Relaxed structures from a DFT study of these cases:
- the reaction ZnCl2* + CH3CN(g) → ZnCl2(CH3CN)* at a top Zn atom (originally bonded to 3 O) on bare wurtzite ZnO(10-10)
- the reaction ZnCl2(CH3CN)* + 2 H* (on O) → Zn vacancy holding 2 H + ZnCl2(CH3CN)(g) at a top Zn atom (originally bonded to 3 O) on bare wurtzite ZnO(10-10)
- the reaction Zn* + 2 HCl(g) + CH3CN(g) → Zn vacancy holding 2 H + ZnCl2(CH3CN)(g) at a top Zn atom (originally bonded to 3 O) on bare wurtzite ZnO(10-10)
- the etch reaction ZnO(s) + 2 HCl(g) + CH3CN(g) → ZnCl2(CH3CN)(g) + H2O(g) of bulk ZnO (P63mc)
- a top Zn atom (originally bonded to 3 O) carrying 2 Cl (the surface has 2 H on its O atoms) on bare wurtzite ZnO(10-10)
- a top Zn atom (originally bonded to 3 O) carrying 2 Cl and 1 CH3CN (the surface has 2 H on its O atoms) on bare wurtzite ZnO(10-10)

They can include metastable forms and reference structures, such as a clean host or a free molecule. Learned potentials proposed many of the starting structures, and made any amorphous part.

A slab (C2Cl2H5NO64Zn64), relaxed in r2SCAN+rVV10 with the first 64 atoms held:
138
Lattice="12.232 0 0 -5.4269 10.9622 0 0 0 30" pbc="T T F"
O 2.527 0.332 6
O 8.643 0.332 6
O 4.228 3.072 6
O 10.344 3.072 6
O -0.187 5.813 6
O 5.929 5.813 6
O 1.514 8.554 6
O 7.63 8.554 6
Zn 0.992 1.289 6.344
Zn 7.108 1.289 6.344
Zn 2.693 4.03 6.344
Zn 8.809 4.03 6.344
Zn -1.722 6.77 6.344
Zn 4.394 6.77 6.344
Zn -0.02 9.511 6.344
Zn 6.096 9.511 6.344
Zn 3.892 1.382 6.815
Zn 10.008 1.382 6.815
Zn -0.522 4.123 6.815
Zn 5.593 4.123 6.815
Zn 1.179 6.863 6.815
Zn 7.295 6.863 6.815
Zn -3.236 9.604 6.815
Zn 2.88 9.604 6.815
O 5.562 0.35 6.964
O 11.678 0.35 6.964
O 1.147 3.091 6.964
O 7.263 3.091 6.964
O 2.848 5.832 6.964
O 8.964 5.832 6.964
O -1.566 8.572 6.964
O 4.55 8.572 6.964
O 3.349 1.715 8.765
O 9.465 1.715 8.765
O -1.066 4.455 8.765
O 5.05 4.455 8.765
O 0.635 7.196 8.765
O 6.751 7.196 8.765
O -3.779 9.936 8.765
O 2.336 9.936 8.765
Zn 6.102 0.01 8.878
Zn 12.218 0.01 8.878
Zn 1.687 2.75 8.878
Zn 7.803 2.75 8.878
Zn 3.389 5.491 8.878
Zn 9.505 5.491 8.878
Zn -1.026 8.231 8.878
Zn 5.09 8.231 8.878
Zn 3.021 0.02 9.675
Zn 9.136 0.02 9.675
Zn 4.722 2.76 9.675
Zn 10.838 2.76 9.675
Zn 0.307 5.501 9.675
Zn 6.423 5.501 9.675
Zn 2.008 8.242 9.675
Zn 8.124 8.242 9.675
O 0.285 1.722 9.758
O 6.401 1.722 9.758
O 1.986 4.463 9.758
O 8.102 4.463 9.758
O -2.428 7.203 9.758
O 3.688 7.203 9.758
O -0.727 9.944 9.758
O 5.389 9.944 9.758
O 2.497 0.316 11.57
O 8.624 0.366 11.564
Zn 0.822 1.37 11.647
Zn 6.942 1.397 11.642
O 4.197 3.081 11.565
O 10.321 3.09 11.558
Zn 2.51 4.113 11.639
Zn 8.651 4.116 11.617
O -0.221 5.799 11.579
O 5.889 5.839 11.56
Zn -1.866 6.882 11.612
Zn 4.208 6.872 11.637
O 1.485 8.572 11.568
O 7.586 8.558 11.551
Zn -0.179 9.647 11.627
Zn 5.917 9.612 11.638
Zn 3.886 1.366 12.448
Zn 1.184 6.847 12.426
Zn 7.294 6.858 12.425
Zn 10.055 1.382 12.472
O 7.258 3.111 12.533
Zn -0.535 4.086 12.51
Zn 5.588 4.134 12.452
O 2.841 5.816 12.543
O 8.956 5.843 12.489
O -1.548 8.58 12.509
O 4.53 8.567 12.546
Zn -3.274 9.569 12.511
Zn 2.873 9.628 12.451
O 11.691 0.318 12.56
O 5.575 0.358 12.579
O 1.141 3.075 12.551
O 9.46 1.769 14.322
O 5.066 4.456 14.345
O 3.348 1.675 14.369
Zn 7.797 2.782 14.429
O -1.12 4.471 14.416
Zn -2.73 5.605 14.357
O 0.647 7.171 14.365
O 6.705 7.158 14.371
Zn -0.931 8.313 14.382
O -3.787 9.767 14.393
O 2.333 9.949 14.376
Zn 6.1 0.056 14.543
Zn 1.649 2.697 14.498
Zn 3.371 5.456 14.477
Zn 5.004 8.286 14.486
Zn -5.391 10.894 14.526
H 7.34 7.78 14.763
Zn -2.311 10.804 14.929
Zn 4.861 2.658 14.991
Zn 0.486 5.343 14.954
H -3.098 8.068 14.951
Zn 2.198 8.136 14.96
Zn 3.878 10.958 14.98
O 8.139 4.55 15.245
O -2.461 7.354 15.156
O 0.267 1.674 15.27
O 6.451 1.767 15.329
Zn -1.313 2.679 15.301
O 2.022 4.399 15.305
Zn 6.389 5.44 15.334
O 3.719 7.146 15.304
O 5.375 9.936 15.32
O -0.699 9.944 15.355
Zn 8.465 4.446 17.149
H -1.517 8.851 17.214
Cl 9.89 2.748 17.46
Cl 6.254 4.991 17.614
H -3.168 9.175 17.779
N -2.879 6.086 17.9
C -2.592 7.199 17.912
C -2.263 8.596 17.977
H -1.888 8.845 18.97

A slab (C2Cl2H5NO64Zn64), relaxed in r2SCAN+rVV10 with the first 64 atoms held:
138
Lattice="12.232 0 0 -5.4269 10.9622 0 0 0 30" pbc="T T F"
O 2.527 0.332 6
O 8.643 0.332 6
O 4.228 3.072 6
O 10.344 3.072 6
O -0.187 5.813 6
O 5.929 5.813 6
O 1.514 8.554 6
O 7.63 8.554 6
Zn 0.992 1.289 6.344
Zn 7.108 1.289 6.344
Zn 2.693 4.03 6.344
Zn 8.809 4.03 6.344
Zn -1.722 6.77 6.344
Zn 4.394 6.77 6.344
Zn -0.02 9.511 6.344
Zn 6.096 9.511 6.344
Zn 3.892 1.382 6.815
Zn 10.008 1.382 6.815
Zn -0.522 4.123 6.815
Zn 5.593 4.123 6.815
Zn 1.179 6.863 6.815
Zn 7.295 6.863 6.815
Zn -3.236 9.604 6.815
Zn 2.88 9.604 6.815
O 5.562 0.35 6.964
O 11.678 0.35 6.964
O 1.147 3.091 6.964
O 7.263 3.091 6.964
O 2.848 5.832 6.964
O 8.964 5.832 6.964
O -1.566 8.572 6.964
O 4.55 8.572 6.964
O 3.349 1.715 8.765
O 9.465 1.715 8.765
O -1.066 4.455 8.765
O 5.05 4.455 8.765
O 0.635 7.196 8.765
O 6.751 7.196 8.765
O -3.779 9.936 8.765
O 2.336 9.936 8.765
Zn 6.102 0.01 8.878
Zn 12.218 0.01 8.878
Zn 1.687 2.75 8.878
Zn 7.803 2.75 8.878
Zn 3.389 5.491 8.878
Zn 9.505 5.491 8.878
Zn -1.026 8.231 8.878
Zn 5.09 8.231 8.878
Zn 3.021 0.02 9.675
Zn 9.136 0.02 9.675
Zn 4.722 2.76 9.675
Zn 10.838 2.76 9.675
Zn 0.307 5.501 9.675
Zn 6.423 5.501 9.675
Zn 2.008 8.242 9.675
Zn 8.124 8.242 9.675
O 0.285 1.722 9.758
O 6.401 1.722 9.758
O 1.986 4.463 9.758
O 8.102 4.463 9.758
O -2.428 7.203 9.758
O 3.688 7.203 9.758
O -0.727 9.944 9.758
O 5.389 9.944 9.758
O 2.505 0.314 11.57
O 8.626 0.366 11.57
Zn 0.831 1.361 11.645
Zn 6.932 1.38 11.638
O 4.19 3.074 11.553
O 10.317 3.09 11.556
Zn 2.513 4.118 11.639
Zn 8.651 4.115 11.611
O -0.221 5.798 11.576
O 5.893 5.844 11.561
Zn -1.865 6.877 11.611
Zn 4.209 6.878 11.64
O 1.478 8.585 11.562
O 7.59 8.568 11.553
Zn -0.206 9.639 11.641
Zn 5.926 9.628 11.635
Zn 5.59 4.117 12.418
Zn 1.167 6.866 12.429
Zn 7.3 6.865 12.413
Zn 2.877 9.621 12.447
Zn 3.874 1.376 12.473
Zn 10.037 1.397 12.49
O 7.264 3.099 12.523
Zn -0.508 4.066 12.484
O 2.828 5.832 12.529
O 8.956 5.841 12.498
O -1.57 8.56 12.54
Zn -3.283 9.579 12.543
O 11.674 0.339 12.563
O 5.563 0.354 12.579
O 1.161 3.06 12.556
O 4.55 8.574 12.552
O 5.03 4.442 14.284
Zn 9.503 5.48 14.329
O 3.355 1.721 14.389
O 9.468 1.77 14.367
Zn 7.781 2.755 14.416
O -1.093 4.422 14.373
O 0.643 7.216 14.359
O 6.792 7.186 14.389
Zn -1.009 8.324 14.425
O -3.803 9.883 14.385
O 2.346 9.938 14.373
Zn 6.098 0.032 14.538
Zn 1.645 2.721 14.524
Zn 3.354 5.46 14.459
Zn 5.083 8.315 14.475
Zn -5.408 10.958 14.52
H 7.547 7.702 14.729
Zn 0.452 5.391 14.929
Zn 2.233 8.111 14.944
Zn 4.882 2.672 15.035
Zn -2.302 10.846 14.95
Zn 3.875 10.941 14.984
O 8.075 4.539 15.227
Zn 6.341 5.448 15.238
O 0.27 1.704 15.333
O 6.458 1.739 15.331
Zn -1.311 2.698 15.339
O 1.988 4.445 15.299
O -2.336 7.147 15.253
O 3.788 7.152 15.265
O -0.712 9.954 15.35
O 5.393 9.955 15.366
H -2.153 7.01 16.186
H -4.082 9.159 16.446
Zn 8.24 4.454 17.148
H 6.598 8.847 17.227
C 7.681 8.823 17.383
Cl 9.993 3.141 17.527
Cl 5.951 4.621 17.451
C 8.125 7.487 17.656
N 8.488 6.402 17.804
H -4.283 9.494 18.2

A slab (C2Cl2H5NO64Zn64), relaxed in r2SCAN+rVV10 with the first 64 atoms held:
138
Lattice="12.232 0 0 -5.4269 10.9622 0 0 0 30" pbc="T T F"
O 2.527 0.332 6
O 8.643 0.332 6
O 4.228 3.072 6
O 10.344 3.072 6
O -0.187 5.813 6
O 5.929 5.813 6
O 1.514 8.554 6
O 7.63 8.554 6
Zn 0.992 1.289 6.344
Zn 7.108 1.289 6.344
Zn 2.693 4.03 6.344
Zn 8.809 4.03 6.344
Zn -1.722 6.77 6.344
Zn 4.394 6.77 6.344
Zn -0.02 9.511 6.344
Zn 6.096 9.511 6.344
Zn 3.892 1.382 6.815
Zn 10.008 1.382 6.815
Zn -0.522 4.123 6.815
Zn 5.593 4.123 6.815
Zn 1.179 6.863 6.815
Zn 7.295 6.863 6.815
Zn -3.236 9.604 6.815
Zn 2.88 9.604 6.815
O 5.562 0.35 6.964
O 11.678 0.35 6.964
O 1.147 3.091 6.964
O 7.263 3.091 6.964
O 2.848 5.832 6.964
O 8.964 5.832 6.964
O -1.566 8.572 6.964
O 4.55 8.572 6.964
O 3.349 1.715 8.765
O 9.465 1.715 8.765
O -1.066 4.455 8.765
O 5.05 4.455 8.765
O 0.635 7.196 8.765
O 6.751 7.196 8.765
O -3.779 9.936 8.765
O 2.336 9.936 8.765
Zn 6.102 0.01 8.878
Zn 12.218 0.01 8.878
Zn 1.687 2.75 8.878
Zn 7.803 2.75 8.878
Zn 3.389 5.491 8.878
Zn 9.505 5.491 8.878
Zn -1.026 8.231 8.878
Zn 5.09 8.231 8.878
Zn 3.021 0.02 9.675
Zn 9.136 0.02 9.675
Zn 4.722 2.76 9.675
Zn 10.838 2.76 9.675
Zn 0.307 5.501 9.675
Zn 6.423 5.501 9.675
Zn 2.008 8.242 9.675
Zn 8.124 8.242 9.675
O 0.285 1.722 9.758
O 6.401 1.722 9.758
O 1.986 4.463 9.758
O 8.102 4.463 9.758
O -2.428 7.203 9.758
O 3.688 7.203 9.758
O -0.727 9.944 9.758
O 5.389 9.944 9.758
O 4.164 3.067 11.545
O 10.299 3.091 11.55
O 7.622 8.598 11.536
O 2.534 0.33 11.586
O 8.615 0.36 11.567
Zn 0.846 1.356 11.644
Zn 6.925 1.359 11.61
Zn 2.492 4.127 11.641
Zn 8.645 4.148 11.611
O -0.221 5.791 11.577
O 5.931 5.845 11.567
Zn -1.875 6.869 11.627
Zn 4.249 6.879 11.641
O 1.459 8.592 11.552
Zn -0.239 9.614 11.633
Zn 5.943 9.62 11.635
Zn 10.056 1.382 12.448
Zn 5.537 4.126 12.393
Zn 1.179 6.857 12.42
Zn 2.898 9.589 12.41
Zn 3.844 1.423 12.542
O 7.219 3.094 12.479
Zn -0.52 4.063 12.497
O 2.85 5.835 12.517
O 8.969 5.833 12.548
Zn 7.319 6.94 12.498
O 4.559 8.582 12.548
O 11.687 0.338 12.564
O 5.531 0.363 12.563
O 1.16 3.054 12.57
O -1.572 8.545 12.594
Zn -3.279 9.589 12.568
O 9.446 1.727 14.331
Zn 7.845 2.774 14.272
O 4.975 4.385 14.288
O 0.68 7.259 14.318
O 2.345 9.919 14.346
O -1.165 4.375 14.354
Zn 9.434 5.492 14.41
O 6.868 7.244 14.351
O -3.737 9.993 14.389
Zn 0.622 10.812 14.383
Zn 0.036 0.001 14.53
O 3.409 1.81 14.495
Zn 3.3 5.471 14.47
Zn -1.005 8.311 14.478
Zn 5.235 8.26 14.472
Zn 1.617 2.777 14.553
Zn 6.341 5.557 14.797
Zn 2.299 8.078 14.917
Zn 3.901 10.884 14.921
Zn 0.276 5.484 14.997
Zn -2.276 10.934 15.013
O 6.472 1.639 15.243
O 7.936 4.487 15.185
Zn 10.894 2.672 15.322
Zn 4.808 2.8 15.345
O 1.864 4.532 15.28
O 3.845 7.143 15.256
O 0.262 1.717 15.354
O 5.408 9.95 15.358
O -0.723 9.959 15.407
O -1.851 6.832 15.474
H -4.168 8.843 16.084
H 6.726 1.514 16.167
H -2.234 7.079 16.319
H 6.536 8.956 16.936
Zn 7.863 4.232 17.087
C 7.586 8.663 17.066
C 7.7 7.279 17.395
Cl 9.671 2.953 17.452
Cl 5.667 3.549 17.479
N 7.833 6.16 17.646
H -4.181 9.274 17.843

A slab (C2Cl2H5NO64Zn64), relaxed in r2SCAN+rVV10 with the first 64 atoms held:
138
Lattice="12.232 0 0 -5.4269 10.9622 0 0 0 30" pbc="T T F"
O 2.527 0.332 6
O 8.643 0.332 6
O 4.228 3.072 6
O 10.344 3.072 6
O -0.187 5.813 6
O 5.929 5.813 6
O 1.514 8.554 6
O 7.63 8.554 6
Zn 0.992 1.289 6.344
Zn 7.108 1.289 6.344
Zn 2.693 4.03 6.344
Zn 8.809 4.03 6.344
Zn -1.722 6.77 6.344
Zn 4.394 6.77 6.344
Zn -0.02 9.511 6.344
Zn 6.096 9.511 6.344
Zn 3.892 1.382 6.815
Zn 10.008 1.382 6.815
Zn -0.522 4.123 6.815
Zn 5.593 4.123 6.815
Zn 1.179 6.863 6.815
Zn 7.295 6.863 6.815
Zn -3.236 9.604 6.815
Zn 2.88 9.604 6.815
O 5.562 0.35 6.964
O 11.678 0.35 6.964
O 1.147 3.091 6.964
O 7.263 3.091 6.964
O 2.848 5.832 6.964
O 8.964 5.832 6.964
O -1.566 8.572 6.964
O 4.55 8.572 6.964
O 3.349 1.715 8.765
O 9.465 1.715 8.765
O -1.066 4.455 8.765
O 5.05 4.455 8.765
O 0.635 7.196 8.765
O 6.751 7.196 8.765
O -3.779 9.936 8.765
O 2.336 9.936 8.765
Zn 6.102 0.01 8.878
Zn 12.218 0.01 8.878
Zn 1.687 2.75 8.878
Zn 7.803 2.75 8.878
Zn 3.389 5.491 8.878
Zn 9.505 5.491 8.878
Zn -1.026 8.231 8.878
Zn 5.09 8.231 8.878
Zn 3.021 0.02 9.675
Zn 9.136 0.02 9.675
Zn 4.722 2.76 9.675
Zn 10.838 2.76 9.675
Zn 0.307 5.501 9.675
Zn 6.423 5.501 9.675
Zn 2.008 8.242 9.675
Zn 8.124 8.242 9.675
O 0.285 1.722 9.758
O 6.401 1.722 9.758
O 1.986 4.463 9.758
O 8.102 4.463 9.758
O -2.428 7.203 9.758
O 3.688 7.203 9.758
O -0.727 9.944 9.758
O 5.389 9.944 9.758
O 7.583 8.579 11.54
O 2.501 0.327 11.571
O 8.6 0.354 11.561
Zn 0.824 1.372 11.638
Zn 6.919 1.407 11.647
O 4.228 3.102 11.589
O 10.33 3.093 11.565
Zn 2.536 4.126 11.642
Zn 8.636 4.102 11.619
O -0.197 5.827 11.556
O 5.878 5.831 11.559
Zn -1.848 6.885 11.6
Zn 4.202 6.871 11.646
O 1.472 8.536 11.576
Zn -0.181 9.625 11.628
Zn 5.904 9.605 11.638
Zn 10.017 1.376 12.434
O 8.959 5.854 12.435
Zn 7.293 6.862 12.388
Zn 2.849 9.607 12.441
Zn 3.887 1.383 12.452
O 1.164 3.065 12.545
O 7.251 3.102 12.546
Zn -0.478 4.123 12.455
Zn 5.597 4.165 12.537
Zn 1.19 6.817 12.503
O -1.559 8.569 12.527
Zn -3.264 9.575 12.486
O 5.557 0.346 12.561
O 11.675 0.331 12.556
O 2.864 5.807 12.584
O 4.519 8.576 12.557
O 9.466 1.727 14.34
O -1.072 4.493 14.321
Zn 9.473 5.483 14.277
O 6.687 7.194 14.284
O 3.342 1.712 14.379
O 0.604 7.148 14.399
Zn -0.935 8.306 14.396
O -3.775 9.766 14.381
O 2.32 9.935 14.367
Zn 6.086 0.045 14.52
Zn 1.661 2.769 14.503
Zn 7.799 2.789 14.487
O 5.103 4.53 14.472
Zn 4.983 8.253 14.503
Zn 6.842 10.879 14.464
Zn 3.341 5.469 14.554
H 7.301 7.834 14.675
H -3.172 8.166 14.82
Zn -1.209 2.681 14.931
Zn -2.305 10.835 14.926
Zn 3.876 10.896 14.947
Zn 4.879 2.689 14.979
Zn 2.13 8.132 14.998
O -2.619 7.382 15.087
O 8.192 4.492 15.218
O 0.298 1.654 15.29
O 6.433 1.74 15.311
O 1.935 4.455 15.333
O -0.717 9.943 15.319
O 5.403 9.925 15.337
Zn 0.332 5.43 15.353
Zn 6.583 5.46 15.364
O 3.672 7.182 15.35
Zn -2.907 6.982 16.986
H 0.753 0.614 17.232
Cl -0.965 5.872 17.346
H 6.402 10.248 17.259
Cl 7.158 6.405 17.46
N -3.12 8.863 17.726
C -3.921 9.692 17.768
C -4.963 10.675 17.788
H -5.222 10.927 18.816

A slab (C2Cl2H5NO64Zn64), relaxed in r2SCAN+rVV10 with the first 64 atoms held:
138
Lattice="12.232 0 0 -5.4269 10.9622 0 0 0 30" pbc="T T F"
O 2.527 0.332 6
O 8.643 0.332 6
O 4.228 3.072 6
O 10.344 3.072 6
O -0.187 5.813 6
O 5.929 5.813 6
O 1.514 8.554 6
O 7.63 8.554 6
Zn 0.992 1.289 6.344
Zn 7.108 1.289 6.344
Zn 2.693 4.03 6.344
Zn 8.809 4.03 6.344
Zn -1.722 6.77 6.344
Zn 4.394 6.77 6.344
Zn -0.02 9.511 6.344
Zn 6.096 9.511 6.344
Zn 3.892 1.382 6.815
Zn 10.008 1.382 6.815
Zn -0.522 4.123 6.815
Zn 5.593 4.123 6.815
Zn 1.179 6.863 6.815
Zn 7.295 6.863 6.815
Zn -3.236 9.604 6.815
Zn 2.88 9.604 6.815
O 5.562 0.35 6.964
O 11.678 0.35 6.964
O 1.147 3.091 6.964
O 7.263 3.091 6.964
O 2.848 5.832 6.964
O 8.964 5.832 6.964
O -1.566 8.572 6.964
O 4.55 8.572 6.964
O 3.349 1.715 8.765
O 9.465 1.715 8.765
O -1.066 4.455 8.765
O 5.05 4.455 8.765
O 0.635 7.196 8.765
O 6.751 7.196 8.765
O -3.779 9.936 8.765
O 2.336 9.936 8.765
Zn 6.102 0.01 8.878
Zn 12.218 0.01 8.878
Zn 1.687 2.75 8.878
Zn 7.803 2.75 8.878
Zn 3.389 5.491 8.878
Zn 9.505 5.491 8.878
Zn -1.026 8.231 8.878
Zn 5.09 8.231 8.878
Zn 3.021 0.02 9.675
Zn 9.136 0.02 9.675
Zn 4.722 2.76 9.675
Zn 10.838 2.76 9.675
Zn 0.307 5.501 9.675
Zn 6.423 5.501 9.675
Zn 2.008 8.242 9.675
Zn 8.124 8.242 9.675
O 0.285 1.722 9.758
O 6.401 1.722 9.758
O 1.986 4.463 9.758
O 8.102 4.463 9.758
O -2.428 7.203 9.758
O 3.688 7.203 9.758
O -0.727 9.944 9.758
O 5.389 9.944 9.758
O 8.604 0.358 11.549
O 7.615 8.571 11.545
O 2.498 0.326 11.564
Zn 0.834 1.372 11.637
Zn 6.926 1.39 11.622
O 4.183 3.091 11.561
O 10.306 3.068 11.577
Zn 8.639 4.137 11.614
O -0.21 5.825 11.566
O 5.909 5.822 11.568
Zn -1.884 6.89 11.627
Zn 4.235 6.858 11.636
O 1.483 8.575 11.559
Zn -0.202 9.618 11.632
Zn 5.951 9.598 11.621
Zn 2.508 4.134 11.654
Zn -0.523 4.111 12.434
Zn 1.184 6.871 12.448
Zn 2.897 9.609 12.431
O 5.552 0.36 12.537
Zn 10.004 1.344 12.463
Zn 3.866 1.388 12.472
O 7.246 3.099 12.511
Zn 5.556 4.126 12.481
O 8.97 5.83 12.506
Zn 7.301 6.902 12.51
O 4.557 8.579 12.54
Zn -3.258 9.573 12.539
O 11.669 0.329 12.562
O 1.136 3.072 12.573
O 2.85 5.833 12.577
O -1.551 8.564 12.557
O 6.767 7.177 14.349
O 2.346 9.943 14.307
Zn 0.114 0.008 14.421
O 3.384 1.695 14.379
O 9.461 1.674 14.378
Zn 7.841 2.811 14.36
O 5.065 4.397 14.413
O -1.093 4.491 14.363
Zn 9.455 5.54 14.4
O 0.59 7.204 14.368
Zn 5.123 8.117 14.4
O -3.738 9.925 14.379
Zn 0.654 10.958 14.417
Zn 1.702 2.702 14.525
Zn 3.421 5.493 14.531
Zn -1.069 8.29 14.489
Zn -1.232 2.667 14.923
Zn 0.516 5.377 14.914
Zn 6.604 5.429 14.95
Zn 2.145 8.158 14.963
Zn -2.246 10.836 15.021
H -3.31 7.76 15.162
Zn 9.081 0.011 15.284
O 0.274 1.69 15.328
O 6.497 1.725 15.261
Zn 4.758 2.698 15.284
O 2.032 4.421 15.31
O 8.157 4.444 15.302
O -2.497 7.238 15.291
O 3.699 7.224 15.317
O 5.364 9.954 15.318
O -0.645 9.941 15.361
H 5.632 9.768 16.226
Zn 6.798 1.697 17.16
H 9.253 5.893 17.209
Cl 2.809 10.897 17.463
Cl 4.64 2.31 17.624
H -1.698 4.819 17.804
N 7.912 3.142 17.991
C 8.615 4.052 17.954
C 9.516 5.172 17.988
H -2.753 5.644 18.97

A slab (C2Cl2H5NO64Zn64), relaxed in r2SCAN+rVV10 with the first 64 atoms held:
138
Lattice="12.232 0 0 -5.4269 10.9622 0 0 0 30" pbc="T T F"
O 2.527 0.332 6
O 8.643 0.332 6
O 4.228 3.072 6
O 10.344 3.072 6
O -0.187 5.813 6
O 5.929 5.813 6
O 1.514 8.554 6
O 7.63 8.554 6
Zn 0.992 1.289 6.344
Zn 7.108 1.289 6.344
Zn 2.693 4.03 6.344
Zn 8.809 4.03 6.344
Zn -1.722 6.77 6.344
Zn 4.394 6.77 6.344
Zn -0.02 9.511 6.344
Zn 6.096 9.511 6.344
Zn 3.892 1.382 6.815
Zn 10.008 1.382 6.815
Zn -0.522 4.123 6.815
Zn 5.593 4.123 6.815
Zn 1.179 6.863 6.815
Zn 7.295 6.863 6.815
Zn -3.236 9.604 6.815
Zn 2.88 9.604 6.815
O 5.562 0.35 6.964
O 11.678 0.35 6.964
O 1.147 3.091 6.964
O 7.263 3.091 6.964
O 2.848 5.832 6.964
O 8.964 5.832 6.964
O -1.566 8.572 6.964
O 4.55 8.572 6.964
O 3.349 1.715 8.765
O 9.465 1.715 8.765
O -1.066 4.455 8.765
O 5.05 4.455 8.765
O 0.635 7.196 8.765
O 6.751 7.196 8.765
O -3.779 9.936 8.765
O 2.336 9.936 8.765
Zn 6.102 0.01 8.878
Zn 12.218 0.01 8.878
Zn 1.687 2.75 8.878
Zn 7.803 2.75 8.878
Zn 3.389 5.491 8.878
Zn 9.505 5.491 8.878
Zn -1.026 8.231 8.878
Zn 5.09 8.231 8.878
Zn 3.021 0.02 9.675
Zn 9.136 0.02 9.675
Zn 4.722 2.76 9.675
Zn 10.838 2.76 9.675
Zn 0.307 5.501 9.675
Zn 6.423 5.501 9.675
Zn 2.008 8.242 9.675
Zn 8.124 8.242 9.675
O 0.285 1.722 9.758
O 6.401 1.722 9.758
O 1.986 4.463 9.758
O 8.102 4.463 9.758
O -2.428 7.203 9.758
O 3.688 7.203 9.758
O -0.727 9.944 9.758
O 5.389 9.944 9.758
O 4.155 3.072 11.546
O 5.908 5.871 11.547
O 2.53 0.335 11.581
O 8.604 0.34 11.55
Zn 6.909 1.338 11.602
Zn 0.863 1.38 11.631
O 10.324 3.083 11.562
Zn 8.669 4.153 11.592
O -0.228 5.823 11.57
Zn -1.916 6.871 11.644
Zn 4.221 6.882 11.644
O 7.62 8.538 11.561
O 1.496 8.602 11.576
Zn 5.955 9.57 11.616
Zn 2.497 4.138 11.656
Zn -0.202 9.635 11.65
Zn 10.054 1.327 12.387
O 7.214 3.112 12.369
Zn 5.537 4.156 12.392
Zn 1.16 6.888 12.437
O 11.706 0.31 12.53
Zn 3.889 1.399 12.521
Zn -0.523 4.114 12.462
O -1.554 8.556 12.549
Zn -3.258 9.574 12.525
Zn 2.899 9.623 12.499
O 5.567 0.356 12.61
O 1.136 3.072 12.59
O 2.823 5.85 12.553
O 8.961 5.8 12.577
Zn 7.291 6.884 12.566
O 4.564 8.584 12.58
Zn 7.819 2.708 14.124
O 9.49 1.703 14.248
O 5.028 4.423 14.263
Zn 0.116 0.007 14.399
O -1.125 4.481 14.395
O 6.783 7.101 14.427
O 0.585 7.218 14.369
Zn 5.158 8.102 14.438
O -3.734 9.921 14.369
O 2.371 9.985 14.403
Zn 6.102 0.056 14.55
O 3.423 1.726 14.458
Zn 1.713 2.714 14.544
Zn 3.4 5.495 14.501
Zn 9.387 5.458 14.486
Zn -1.088 8.286 14.475
Zn -1.233 2.645 14.948
Zn 0.482 5.391 14.915
Zn 2.151 8.165 14.953
Zn -2.247 10.841 15.003
Zn 6.497 5.368 15.066
H -3.324 7.704 15.183
Zn 9.119 0.103 15.303
O 0.288 1.679 15.32
O 6.546 1.807 15.306
Zn 4.838 2.76 15.265
O 8.061 4.265 15.332
O 2.007 4.446 15.304
O -2.501 7.194 15.293
O 3.697 7.219 15.304
O 5.368 9.958 15.313
O -0.66 9.93 15.365
H 5.656 9.821 16.223
Zn 7.504 2.912 16.791
Cl 5.379 3.799 17.348
Cl 8.845 1.031 17.382
H -2.152 6.712 17.358
N 8.57 4.127 18.149
C 9.275 5.032 18.25
C -2.089 6.177 18.318
H -1.063 5.853 18.498
H -2.4 6.84 19.125
